Relaxed structures from a DFT study of the I2 stacking fault on (0001) in a random wurtzite Ga0.833Sc0.167N alloy

They can include metastable forms and reference structures, such as a clean host or a free molecule. Learned potentials proposed many of the starting structures, and made any amorphous part.

The alloy (Ga60N72Sc12), relaxed in r2SCAN:
144
Lattice="9.7253 -5.6149 0 0 11.2298 0 0 1.8716 15.6655" pbc="T T T"
Sc 6.519 -1.865 0.206
Ga 1.591 1.009 0.292
Ga 4.847 0.986 0.31
Ga 8.127 0.964 0.335
Ga 3.237 3.736 0.31
Ga 6.458 3.708 0.315
Ga 9.714 3.736 0.296
Ga 0.032 3.769 0.308
Ga 8.125 6.556 0.29
Sc 3.217 9.356 0.256
Ga 1.625 6.507 0.35
Ga 4.877 6.463 0.364
N 1.61 1.067 2.235
N 8.139 6.694 2.225
N 0.028 9.262 2.23
N 6.504 -1.827 2.304
N 4.825 0.914 2.269
N 8.094 0.926 2.284
N 3.212 3.749 2.271
N 6.375 3.656 2.288
N 0.002 3.8 2.271
N 1.626 6.531 2.309
N 3.346 9.307 2.313
N 4.892 6.528 2.362
Sc 8.098 4.706 2.819
Ga 4.897 -0.942 2.937
Ga 8.116 -0.924 2.93
Ga 6.45 1.795 2.903
Ga 9.715 1.837 2.915
Ga 3.239 1.895 2.91
Ga 0.016 1.959 2.91
Ga 4.81 4.63 2.92
Ga 1.615 4.679 2.924
Ga 3.23 7.476 2.932
Ga 6.534 7.553 2.901
Sc 1.651 10.323 2.91
N 6.472 1.704 4.846
N 6.626 7.56 4.845
N 4.864 -0.961 4.9
N 8.135 -0.938 4.893
N 3.236 1.834 4.875
N 0.051 1.908 4.878
N 9.675 1.888 4.884
N 4.769 4.592 4.87
N 1.594 4.677 4.877
N 8.207 4.756 4.88
N 3.106 7.552 4.906
N 1.615 10.333 4.97
Sc 4.879 6.586 5.399
Ga 6.514 -1.845 5.519
Ga 4.844 0.894 5.528
Ga 8.101 0.897 5.526
Ga 0.001 3.746 5.529
Ga 3.173 3.693 5.505
Sc 6.528 3.678 5.457
Ga 1.542 6.539 5.507
Ga 8.18 6.596 5.524
Ga 0.024 9.375 5.542
Ga 3.219 9.408 5.53
Ga 1.62 0.956 5.554
N 3.147 3.676 7.446
N 6.473 -1.858 7.488
N 9.693 -1.891 7.489
N 8.082 0.909 7.496
N 1.601 0.953 7.516
N 4.86 0.95 7.499
N 6.596 3.691 7.514
N 1.496 6.482 7.459
N 4.948 6.597 7.461
N 8.139 6.561 7.495
N 0.021 9.364 7.5
N 3.227 9.488 7.474
Ga 8.092 -0.958 8.112
Ga 4.851 -0.917 8.127
Ga 0.004 1.884 8.142
Ga 3.223 1.851 8.133
Ga 6.491 1.855 8.131
Ga 9.675 1.883 8.1
Ga 1.587 4.634 8.102
Sc 4.875 4.65 8.119
Ga 8.146 4.693 8.137
Sc 3.207 7.51 8.074
Ga 6.533 7.505 8.121
Ga 1.607 10.333 8.135
N 4.763 -1 10.098
N 8.093 -1.022 10.068
N 0.025 1.884 10.103
N 3.261 1.862 10.105
N 6.463 1.939 10.082
N 9.695 1.974 10.051
N 1.735 4.627 10.064
N 8.118 4.726 10.113
N 6.507 7.467 10.092
N 1.604 10.313 10.117
N 4.889 4.699 10.206
N 3.23 7.462 10.161
Ga 8.119 -2.847 10.746
Ga 3.209 0.008 10.749
Ga 1.654 2.799 10.737
Ga 8.07 2.856 10.705
Sc 0.038 5.617 10.718
Ga 1.607 8.43 10.714
Ga 4.875 8.365 10.722
Ga 0.002 11.268 10.744
Sc 6.446 -0.017 10.798
Ga 4.857 2.833 10.76
Ga 3.272 5.607 10.787
Ga 6.506 5.623 10.779
N 8.131 -2.812 12.723
N 3.218 0.087 12.737
N 7.989 2.749 12.664
N 4.843 2.829 12.718
N 1.623 2.861 12.706
N 9.723 5.72 12.701
N 1.596 8.316 12.661
N 4.984 8.321 12.673
N 9.723 -0.01 12.791
N 3.253 5.604 12.751
N 6.519 5.594 12.751
N 6.47 -0.037 12.906
Sc 9.683 3.736 13.342
Sc 3.283 9.294 13.318
Ga 6.51 -1.952 13.387
Ga 8.119 0.941 13.384
Ga 1.589 1.022 13.351
Ga 4.841 0.996 13.369
Ga 0 3.75 13.37
Ga 6.456 3.726 13.363
Ga 3.238 3.752 13.368
Ga 1.63 6.51 13.387
Ga 4.896 6.503 13.375
Ga 8.104 6.571 13.388
N 9.705 -1.832 15.32
N 1.507 1.032 15.318
N 8.232 1.027 15.319
N 4.847 1.06 15.292
N 6.496 3.74 15.335
N 3.23 3.764 15.327
N 1.644 6.539 15.346
N 4.862 6.498 15.348
N 6.468 9.213 15.329
N 8.085 6.534 15.381
N 3.266 9.222 15.38
N 0.032 9.359 15.407

The alloy (Ga60N72Sc12), relaxed in r2SCAN:
144
Lattice="9.7253 -5.6149 0 0 11.2298 0 1.6209 -0.9358 15.6637" pbc="T T T"
Sc 6.522 -1.863 0.207
Sc 3.22 9.36 0.249
Ga 8.124 -4.674 0.292
Ga 1.592 1.008 0.296
Ga 4.849 0.989 0.311
Ga 8.127 0.963 0.332
Ga 3.239 3.733 0.314
Ga 6.457 3.709 0.317
Ga 9.711 3.738 0.294
Ga 0.033 3.767 0.309
Ga 1.626 6.504 0.347
Ga 4.878 6.461 0.365
N 8.139 -4.538 2.229
N 1.611 1.066 2.24
N 9.752 3.65 2.228
N 3.348 -1.919 2.305
N 6.506 -1.827 2.304
N 9.727 -1.816 2.273
N 4.826 0.916 2.27
N 8.094 0.926 2.28
N 3.212 3.749 2.275
N 6.374 3.658 2.289
N 1.627 6.53 2.305
N 4.892 6.526 2.364
Sc 8.098 4.704 2.825
Ga 6.533 -3.677 2.901
Ga 9.74 -3.657 2.914
Sc 1.652 -0.91 2.912
Ga 4.899 -0.942 2.935
Ga 8.116 -0.922 2.93
Ga 6.453 1.797 2.899
Ga 9.716 1.839 2.907
Ga 3.24 1.896 2.913
Ga 4.81 4.628 2.927
Ga 1.614 4.679 2.926
Ga 3.231 7.48 2.924
N 6.623 -3.669 4.846
N 6.478 1.708 4.837
N 9.771 -3.709 4.884
N 4.87 -0.962 4.899
N 8.135 -0.933 4.893
N 3.239 1.836 4.879
N 9.678 1.892 4.872
N 4.766 4.588 4.883
N 1.588 4.679 4.88
N 8.211 4.749 4.888
N 3.106 7.56 4.893
N 1.621 -0.902 4.976
Sc 4.869 6.589 5.394
Ga 8.171 -4.639 5.524
Ga 9.719 -1.87 5.533
Ga 3.23 -1.822 5.538
Ga 6.52 -1.846 5.523
Ga 4.855 0.895 5.519
Ga 8.108 0.906 5.521
Ga 1.621 0.953 5.548
Ga 3.162 3.695 5.515
Sc 6.529 3.673 5.465
Ga 9.755 3.753 5.549
Ga 1.544 6.55 5.497
N 1.503 6.505 7.44
N 8.112 -4.683 7.494
N 6.486 -1.861 7.495
N 9.673 -1.897 7.497
N 3.252 -1.737 7.487
N 8.097 0.927 7.484
N 1.606 0.951 7.505
N 4.886 0.953 7.483
N 3.113 3.679 7.464
N 6.59 3.677 7.526
N 9.758 3.737 7.513
N 4.92 6.596 7.453
Ga 9.713 -3.757 8.123
Ga 6.498 -3.733 8.125
Ga 1.62 -0.896 8.13
Ga 4.885 -0.904 8.13
Ga 8.091 -0.923 8.115
Ga 3.246 1.836 8.112
Ga 9.689 1.871 8.13
Sc 4.858 4.64 8.096
Ga 1.545 4.672 8.092
Ga 8.148 4.671 8.132
Sc 3.203 7.521 8.103
Ga 6.51 1.846 8.152
N 1.594 4.78 10.047
N 9.713 -3.825 10.076
N 1.642 -0.925 10.1
N 4.885 -0.945 10.103
N 8.087 -0.855 10.064
N 3.361 1.814 10.068
N 6.509 1.881 10.119
N 9.726 1.911 10.105
N 8.125 4.663 10.099
N 6.389 7.429 10.102
N 4.854 4.653 10.179
N 3.221 7.502 10.206
Ga 3.275 -0.014 10.735
Ga 6.479 0.03 10.737
Ga 9.694 0.046 10.703
Sc 1.664 2.807 10.718
Ga 3.23 5.612 10.739
Ga 6.497 5.564 10.729
Ga 9.737 5.578 10.748
Sc 8.07 -2.81 10.794
Ga 4.903 2.788 10.77
Ga 8.115 2.813 10.756
Ga 4.834 8.436 10.77
Ga 1.607 8.462 10.761
N 9.747 -5.617 12.724
N 9.612 -0.059 12.662
N 6.467 0.03 12.701
N 3.242 0.051 12.705
N 4.884 2.787 12.736
N 8.127 2.784 12.732
N 3.216 5.493 12.682
N 6.603 5.518 12.679
N 1.603 8.532 12.714
N 4.845 -2.713 12.755
N 1.621 2.792 12.79
N 8.094 -2.839 12.903
Sc 1.579 6.543 13.343
Sc 4.901 6.487 13.321
Ga 9.745 -1.868 13.383
Ga 3.205 -1.786 13.354
Ga 6.468 -1.802 13.367
Ga 1.619 0.938 13.37
Ga 4.86 0.94 13.363
Ga 8.078 0.92 13.357
Ga 3.257 3.689 13.387
Ga 6.514 3.696 13.372
Ga 9.71 3.765 13.387
Ga 8.129 6.476 13.387
N 3.126 -1.775 15.319
N 9.857 -1.782 15.317
N 6.474 -1.742 15.29
N 8.118 0.934 15.33
N 1.6 0.973 15.321
N 4.852 0.955 15.324
N 3.268 3.724 15.346
N 6.482 3.689 15.345
N 8.088 6.407 15.33
N 9.7 3.727 15.378
N 4.888 6.414 15.381
N 1.653 6.552 15.406

The alloy (Ga60N72Sc12), relaxed in r2SCAN:
144
Lattice="9.7253 -5.6149 0 0 11.2298 0 -1.6209 -0.9358 15.6633" pbc="T T T"
Sc 6.515 -1.864 0.203
Ga 8.123 -4.676 0.292
Sc 3.214 -1.869 0.256
Ga 1.592 1.01 0.294
Ga 4.845 0.988 0.31
Ga 8.129 0.963 0.334
Ga 3.236 3.735 0.313
Ga 6.457 3.706 0.317
Ga 0.035 3.769 0.308
Ga 1.625 6.505 0.349
Ga -0.016 9.35 0.294
Ga 4.875 6.461 0.368
N 8.14 -4.538 2.229
N 1.613 1.066 2.237
N 0.027 9.262 2.228
N 3.346 -1.92 2.313
N 6.504 -1.827 2.303
N 4.824 0.916 2.269
N 8.096 0.927 2.281
N 6.375 3.658 2.289
N 0.004 3.8 2.271
N 3.211 3.751 2.273
N 1.626 6.53 2.307
N 4.891 6.527 2.368
Sc 8.099 4.704 2.825
Ga 6.534 -3.676 2.902
Sc 1.65 -0.909 2.914
Ga 4.897 -0.94 2.938
Ga 8.116 -0.922 2.928
Ga 6.452 1.797 2.898
Ga 3.24 1.897 2.91
Ga 0.017 1.959 2.91
Ga 4.81 4.628 2.926
Ga 1.614 4.679 2.927
Ga -0.009 7.453 2.912
Ga 3.228 7.478 2.931
N 6.628 -3.669 4.848
N 6.476 1.71 4.836
N 4.867 -0.957 4.903
N 8.136 -0.932 4.891
N 3.237 1.84 4.872
N 0.054 1.908 4.878
N 4.769 4.588 4.881
N 1.589 4.677 4.879
N 8.214 4.748 4.888
N -0.046 7.505 4.877
N 3.102 7.552 4.905
N 1.619 -0.905 4.976
Sc 4.874 6.587 5.395
Ga 8.184 -4.637 5.52
Ga 3.227 -1.825 5.538
Ga 6.519 -1.843 5.519
Ga 4.849 0.906 5.52
Ga 8.104 0.907 5.518
Ga 1.628 0.951 5.545
Ga -0.004 3.745 5.533
Ga 3.164 3.696 5.514
Sc 6.531 3.675 5.466
Ga 1.538 6.539 5.508
Ga 0.03 9.365 5.555
N 8.143 -4.676 7.488
N 6.483 -1.854 7.489
N 3.248 -1.749 7.487
N 1.621 0.942 7.499
N 8.086 0.934 7.48
N 4.87 0.978 7.485
N -0.051 3.718 7.497
N 3.121 3.684 7.46
N 6.598 3.687 7.527
N 1.485 6.476 7.456
N 4.927 6.597 7.455
N 0.032 9.346 7.521
Ga 6.521 -3.736 8.101
Ga 1.622 -0.905 8.133
Ga 4.873 -0.885 8.108
Ga 8.088 -0.915 8.103
Ga 0.026 1.863 8.124
Ga 3.227 1.858 8.134
Ga 1.552 4.639 8.115
Sc 4.867 4.642 8.101
Ga 8.153 4.686 8.135
Ga -0.046 7.478 8.136
Sc 3.183 7.5 8.087
Ga 6.501 1.855 8.152
N 6.477 -3.826 10.065
N 1.636 -0.939 10.107
N 4.85 -0.857 10.061
N 8.083 -0.835 10.05
N 0.118 1.822 10.075
N 3.271 1.889 10.105
N 6.489 1.898 10.122
N 1.611 4.654 10.086
N 8.135 4.695 10.103
N -0.023 7.502 10.116
N 4.876 4.65 10.182
N 3.135 7.427 10.183
Sc 8.148 -2.805 10.722
Ga 0.033 -0.005 10.743
Ga 3.238 0.033 10.726
Ga 6.456 0.035 10.712
Ga 1.663 2.799 10.743
Ga 8.099 2.844 10.737
Ga -0.002 5.618 10.694
Sc 4.833 -2.813 10.81
Ga 4.878 2.796 10.784
Ga 3.24 5.555 10.754
Ga 6.5 5.578 10.758
Ga 1.572 8.443 10.772
N -0.008 5.504 12.643
N 6.374 -0.066 12.67
N 3.225 0.03 12.693
N -0.002 0.059 12.71
N 1.645 2.797 12.717
N 8.095 2.911 12.697
N 3.344 5.505 12.701
N 6.51 5.614 12.733
N 8.105 -2.816 12.794
N 4.888 2.769 12.752
N 1.581 8.524 12.753
N 4.85 -2.842 12.917
Sc 8.072 0.923 13.331
Sc 1.658 6.498 13.326
Ga 8.103 -4.67 13.376
Ga 6.502 -1.871 13.393
Ga 3.215 -1.803 13.361
Ga 1.619 0.948 13.354
Ga 4.838 0.908 13.365
Ga 0.021 3.7 13.373
Ga 3.273 3.687 13.381
Ga 6.474 3.759 13.383
Ga 4.882 6.468 13.39
Ga -0.045 9.452 13.358
N 8.083 -4.639 15.325
N 6.612 -1.784 15.324
N 3.223 -1.743 15.286
N 4.875 0.929 15.336
N 1.609 0.959 15.317
N 0.026 3.73 15.336
N 4.844 6.404 15.333
N -0.121 9.457 15.321
N 3.239 3.687 15.351
N 6.459 3.725 15.376
N 1.644 6.417 15.386
N -1.588 6.551 15.398

The alloy (Ga60N72Sc12), relaxed in r2SCAN:
144
Lattice="9.7253 -5.6149 0 0 11.2298 0 1.6209 0.9358 15.6705" pbc="T T T"
Sc 6.527 -1.859 0.29
Ga 9.75 -1.846 0.301
Ga 1.596 1.003 0.287
Ga 4.857 0.973 0.288
Ga 8.13 0.954 0.321
Ga 3.233 3.735 0.301
Ga 6.458 3.711 0.311
Ga 9.718 3.737 0.283
Ga 1.623 6.501 0.347
Ga 8.116 6.566 0.278
Sc 3.245 9.368 0.288
Ga 4.879 6.473 0.363
N 1.608 1.064 2.233
N 9.752 3.648 2.218
N 8.133 6.698 2.222
N 9.723 -1.814 2.268
N 4.825 0.908 2.257
N 8.095 0.919 2.276
N 3.208 3.749 2.264
N 6.374 3.657 2.282
N 1.626 6.527 2.305
N 3.353 9.316 2.337
N 6.505 -1.823 2.36
N 4.895 6.529 2.366
Sc 8.097 4.705 2.812
Ga 9.739 -3.656 2.906
Ga 6.451 1.794 2.889
Ga 9.716 1.838 2.903
Ga 3.239 1.893 2.898
Ga 4.809 4.628 2.915
Ga 1.612 4.677 2.924
Ga 3.23 7.474 2.929
Ga 6.532 7.547 2.923
Sc 1.644 10.322 2.915
Ga 4.897 -0.931 2.97
Ga 8.125 -0.919 2.956
N 6.473 1.704 4.829
N 9.772 -3.708 4.879
N 4.867 -0.956 4.928
N 8.139 -0.936 4.919
N 3.233 1.833 4.863
N 9.679 1.888 4.871
N 4.767 4.586 4.868
N 1.588 4.676 4.88
N 8.209 4.746 4.875
N 3.105 7.553 4.898
N 6.623 7.56 4.866
N 1.612 10.326 4.975
Sc 4.869 6.581 5.399
Ga 9.729 -1.876 5.548
Ga 6.518 -1.846 5.547
Ga 4.844 0.91 5.526
Ga 8.105 0.912 5.519
Ga 1.62 0.952 5.546
Ga 3.168 3.689 5.501
Sc 6.526 3.672 5.457
Ga 9.748 3.749 5.549
Ga 1.543 6.544 5.504
Ga 8.179 6.584 5.519
Ga 3.218 9.403 5.535
N 3.131 3.672 7.439
N 6.48 -1.854 7.536
N 9.692 -1.904 7.522
N 1.599 0.943 7.503
N 8.091 0.939 7.479
N 4.857 0.984 7.49
N 6.585 3.673 7.516
N 9.746 3.728 7.512
N 1.507 6.494 7.451
N 8.127 6.533 7.481
N 4.931 6.591 7.456
N 3.232 9.488 7.478
Ga 9.715 -3.776 8.137
Ga 4.839 -0.87 8.109
Ga 8.11 -0.903 8.102
Ga 3.202 1.856 8.137
Ga 9.693 1.863 8.134
Sc 4.863 4.635 8.105
Ga 1.591 4.658 8.096
Ga 8.135 4.663 8.135
Sc 3.216 7.52 8.101
Ga 6.524 7.47 8.117
Ga 1.603 10.326 8.132
Ga 6.498 1.847 8.156
N 8.139 -0.814 10.035
N 1.748 4.734 10.04
N 9.705 -3.856 10.084
N 4.756 -0.845 10.055
N 3.206 1.882 10.106
N 6.477 1.869 10.12
N 9.753 1.893 10.105
N 8.094 4.639 10.097
N 6.491 7.37 10.077
N 1.594 10.29 10.1
N 4.875 4.628 10.177
N 3.277 7.52 10.191
Sc 6.474 -1.846 10.645
Sc 9.772 -1.868 10.701
Ga 1.606 0.909 10.745
Ga 4.83 0.974 10.734
Ga 8.126 0.991 10.736
Ga 9.707 3.757 10.73
Ga 8.096 6.481 10.743
Ga 1.658 6.554 10.723
Ga 3.22 9.411 10.735
Ga 3.261 3.733 10.761
Ga 6.493 3.723 10.764
Ga 4.869 6.489 10.752
N 6.574 -1.811 12.73
N 1.583 0.954 12.718
N 4.862 0.962 12.7
N 8.145 0.966 12.7
N 3.23 3.692 12.726
N 6.485 3.713 12.735
N 9.63 3.808 12.694
N 1.643 6.441 12.669
N 4.871 6.418 12.705
N 8.077 6.542 12.717
N 3.254 9.472 12.692
N 9.719 -1.885 12.795
Ga 9.746 -0.01 13.348
Ga 3.223 0.072 13.346
Ga 6.512 0.058 13.311
Ga 3.246 5.543 13.349
Sc 1.597 8.418 13.332
Ga 8.111 -2.832 13.371
Ga 1.61 2.806 13.375
Ga 4.863 2.807 13.357
Ga 8.092 2.814 13.365
Ga 6.489 5.564 13.371
Ga 9.69 5.637 13.37
Sc 4.896 8.383 13.352
N 3.152 0.084 15.319
N 6.506 0.106 15.255
N 9.832 0.074 15.298
N 1.607 2.844 15.326
N 4.857 2.825 15.322
N 8.123 2.807 15.338
N 3.255 5.596 15.325
N 6.481 5.569 15.349
N 8.082 8.313 15.328
N 9.704 5.605 15.37
N 4.881 8.306 15.421
N 1.652 8.419 15.404

The alloy (Ga60N72Sc12), relaxed in r2SCAN:
144
Lattice="9.7253 -5.6149 0 0 11.2298 0 -1.6209 0.9358 15.676" pbc="T T T"
Ga 8.109 -4.663 0.28
Sc 3.244 -1.865 0.279
Sc 6.533 -1.854 0.291
Ga 1.591 0.998 0.286
Ga 4.861 0.967 0.292
Ga 8.131 0.957 0.316
Ga 3.232 3.732 0.302
Ga 6.454 3.71 0.308
Ga 0.025 3.769 0.297
Ga 1.628 6.507 0.343
Ga -0.009 9.354 0.285
Ga 4.876 6.475 0.354
N 8.128 -4.533 2.223
N 1.606 1.06 2.232
N 0.026 9.264 2.22
N 3.353 -1.916 2.329
N 4.827 0.907 2.259
N 8.095 0.919 2.273
N 3.207 3.748 2.263
N 6.372 3.656 2.279
N -0.004 3.801 2.266
N 1.627 6.529 2.302
N 6.505 -1.823 2.36
N 4.892 6.529 2.357
Sc 8.095 4.704 2.812
Ga 6.529 -3.684 2.92
Sc 1.646 -0.91 2.915
Ga 6.451 1.795 2.889
Ga 3.238 1.891 2.896
Ga 0.011 1.958 2.904
Ga 4.808 4.628 2.913
Ga 1.611 4.677 2.921
Ga -0.01 7.452 2.901
Ga 3.23 7.474 2.927
Ga 4.896 -0.933 2.966
Ga 8.125 -0.918 2.954
N 6.475 1.707 4.831
N 6.621 -3.673 4.861
N 4.866 -0.955 4.923
N 8.139 -0.936 4.916
N 3.234 1.834 4.861
N 0.046 1.906 4.877
N 4.768 4.587 4.865
N 1.588 4.676 4.877
N 8.208 4.744 4.876
N -0.047 7.503 4.87
N 3.104 7.553 4.894
N 1.612 -0.904 4.975
Sc 4.867 6.581 5.4
Ga 8.177 -4.647 5.518
Ga 3.22 -1.827 5.533
Ga 6.516 -1.848 5.538
Ga 4.845 0.91 5.524
Ga 8.105 0.91 5.521
Ga 1.621 0.952 5.544
Ga 0.003 3.738 5.546
Ga 3.168 3.691 5.499
Sc 6.525 3.674 5.462
Ga 1.543 6.544 5.501
Ga 0.023 9.364 5.551
N 3.133 3.676 7.438
N 1.506 6.493 7.449
N 6.476 -1.859 7.52
N 3.238 -1.744 7.473
N 1.604 0.944 7.501
N 8.09 0.933 7.483
N 4.861 0.985 7.488
N -0.035 3.708 7.52
N 6.584 3.68 7.524
N 8.125 6.533 7.482
N 4.926 6.593 7.455
N 0.024 9.343 7.516
Ga 6.52 -3.758 8.116
Ga 1.615 -0.903 8.126
Ga 4.846 -0.872 8.105
Ga 8.099 -0.917 8.099
Ga -0.009 1.835 8.134
Ga 3.209 1.86 8.136
Sc 4.859 4.644 8.112
Ga 1.588 4.656 8.094
Ga 8.138 4.665 8.139
Ga -0.033 7.474 8.134
Sc 3.21 7.52 8.104
Ga 6.501 1.851 8.154
N 4.766 -0.842 10.049
N 8.109 -0.85 10.032
N 1.736 4.727 10.04
N -0.014 1.748 10.081
N 3.222 1.892 10.106
N 6.485 1.886 10.12
N 8.102 4.642 10.107
N 6.484 7.37 10.074
N 0.02 7.5 10.106
N 1.622 10.292 10.092
N 4.856 4.668 10.186
N 3.256 7.519 10.195
Sc 6.444 -1.868 10.69
Ga 3.241 -1.826 10.74
Ga 1.623 0.912 10.735
Ga 4.849 0.981 10.73
Ga 8.119 0.955 10.717
Sc 0.037 3.734 10.697
Ga 1.642 6.541 10.731
Ga 8.092 6.488 10.745
Ga 0.012 9.377 10.715
Ga 3.256 3.743 10.769
Ga 6.472 3.754 10.753
Ga 4.853 6.525 10.778
N 3.349 -1.79 12.698
N 8.137 0.835 12.664
N 1.626 0.952 12.703
N 4.901 0.972 12.694
N 3.225 3.714 12.738
N 6.397 3.805 12.718
N 1.615 6.409 12.682
N 4.841 6.555 12.746
N 8.067 6.56 12.72
N 0.025 9.453 12.675
N 6.482 -1.881 12.789
N -0.004 3.689 12.787
Ga 6.509 -0.003 13.339
Ga -0.017 0.058 13.339
Ga 3.279 0.061 13.313
Sc 8.092 2.803 13.342
Sc 1.674 8.382 13.322
Ga 8.092 -2.813 13.383
Ga 1.62 2.793 13.383
Ga 4.847 2.818 13.363
Ga 0.002 5.544 13.368
Ga 3.242 5.569 13.369
Ga 6.449 5.636 13.384
Ga 4.873 8.412 13.374
N 8.082 -2.775 15.337
N -0.091 0.079 15.315
N 3.268 0.099 15.257
N 6.595 0.078 15.292
N 1.62 2.815 15.342
N 4.879 2.806 15.338
N 0.015 5.601 15.338
N 3.235 5.57 15.347
N 4.834 8.324 15.33
N 6.459 5.607 15.383
N 1.641 8.306 15.396
N -1.587 8.422 15.413

The alloy (Ga60N72Sc12), relaxed in r2SCAN:
144
Lattice="9.7253 -5.6149 0 0 11.2298 0 0 -1.8716 15.667" pbc="T T T"
Ga 8.119 -4.656 0.274
Sc 3.233 -1.87 0.29
Sc 6.523 -1.856 0.3
Ga 8.125 0.947 0.32
Ga 1.591 1.007 0.28
Ga 4.853 0.973 0.293
Ga 3.238 3.736 0.307
Ga 6.457 3.715 0.316
Ga 9.715 3.738 0.293
Ga 0.028 3.767 0.304
Ga 1.628 6.5 0.344
Ga 4.884 6.48 0.351
N 8.134 -4.527 2.218
N 1.606 1.066 2.228
N 0.026 9.262 2.226
N 3.35 -1.918 2.339
N 4.824 0.909 2.261
N 8.093 0.915 2.277
N 3.21 3.75 2.268
N 6.374 3.658 2.286
N 0 3.801 2.272
N 1.629 6.526 2.305
N 6.506 -1.823 2.368
N 4.897 6.531 2.357
Sc 8.096 4.707 2.81
Ga 6.533 -3.683 2.923
Sc 1.644 -0.906 2.913
Ga 6.45 1.795 2.891
Ga 9.715 1.835 2.902
Ga 3.238 1.894 2.9
Ga 0.014 1.961 2.909
Ga 4.809 4.63 2.915
Ga 1.613 4.676 2.928
Ga 3.231 7.472 2.932
Ga 4.895 -0.932 2.968
Ga 8.127 -0.921 2.96
N 6.473 1.705 4.832
N 6.624 -3.672 4.865
N 4.866 -0.958 4.925
N 8.141 -0.938 4.924
N 3.232 1.835 4.865
N 0.048 1.908 4.883
N 9.677 1.885 4.871
N 4.767 4.586 4.867
N 1.588 4.674 4.886
N 8.207 4.742 4.872
N 3.105 7.549 4.902
N 1.61 -0.907 4.971
Sc 4.871 6.578 5.4
Ga 8.18 -4.65 5.515
Ga 3.218 -1.827 5.533
Ga 6.516 -1.846 5.545
Ga 1.622 0.947 5.543
Ga 4.844 0.906 5.524
Ga 8.103 0.91 5.522
Ga 3.169 3.691 5.508
Sc 6.524 3.674 5.461
Ga 1.54 6.543 5.505
Ga 0.021 9.362 5.548
Ga 0.004 3.739 5.56
N 8.131 -4.706 7.474
N 6.477 -1.853 7.531
N 9.693 -1.904 7.546
N 3.232 -1.743 7.473
N 1.604 0.932 7.496
N 8.081 0.937 7.482
N 4.855 0.975 7.485
N 3.134 3.677 7.451
N 6.579 3.679 7.523
N 1.499 6.496 7.453
N 4.937 6.588 7.454
N 0.018 9.34 7.512
Ga 6.535 -3.758 8.103
Ga 9.721 -3.794 8.126
Ga 1.604 -0.914 8.136
Ga 4.836 -0.876 8.118
Ga 8.097 -0.902 8.114
Ga 3.205 1.848 8.128
Ga 9.681 1.86 8.135
Sc 4.865 4.644 8.129
Ga 1.595 4.669 8.109
Ga 8.137 4.658 8.144
Sc 3.216 7.519 8.085
Ga 6.485 1.849 8.15
N 6.521 -3.854 10.05
N 9.724 -3.894 10.065
N 1.599 -0.963 10.105
N 4.745 -0.856 10.068
N 8.112 -0.814 10.056
N 3.21 1.87 10.09
N 6.446 1.882 10.108
N 9.724 1.884 10.101
N 8.101 4.628 10.113
N 1.752 4.76 10.067
N 4.872 4.667 10.211
N 3.283 7.521 10.165
Sc 0.047 3.716 10.635
Ga 8.11 -4.753 10.736
Sc 6.453 -1.86 10.67
Ga 1.622 0.886 10.739
Ga 4.825 0.963 10.745
Ga 8.078 1.001 10.738
Ga 3.261 3.715 10.746
Ga 9.715 3.736 10.746
Ga 4.896 6.548 10.749
Ga 1.648 6.604 10.727
Ga 3.213 -1.847 10.752
Ga 6.484 3.73 10.768
N 8.111 -4.694 12.712
N 3.245 -1.843 12.716
N 1.622 0.887 12.708
N 4.852 0.92 12.718
N 8.005 1.012 12.699
N 0.037 3.647 12.704
N 3.239 3.606 12.693
N 6.468 3.743 12.735
N 9.693 3.759 12.717
N 1.63 6.65 12.686
N 4.978 6.629 12.707
N 6.527 -1.837 12.757
Ga 9.721 -5.612 13.342
Ga 8.133 -2.823 13.343
Ga 4.892 -2.749 13.331
Sc 3.292 5.581 13.319
Ga 6.507 5.605 13.348
Ga 1.603 8.487 13.343
Ga 3.243 0.003 13.357
Ga 6.465 0.018 13.367
Sc 9.697 0.002 13.35
Ga 1.629 2.732 13.361
Ga 4.87 2.768 13.366
Ga 8.075 2.837 13.381
N 9.709 -5.571 15.301
N 4.871 -2.708 15.272
N 8.211 -2.75 15.298
N 3.236 0.021 15.321
N 6.498 0.006 15.341
N 1.641 2.784 15.332
N 4.862 2.767 15.344
N 6.468 5.52 15.309
N 1.525 8.505 15.317
N 8.084 2.802 15.379
N 3.263 5.496 15.392
N 0.029 5.611 15.419
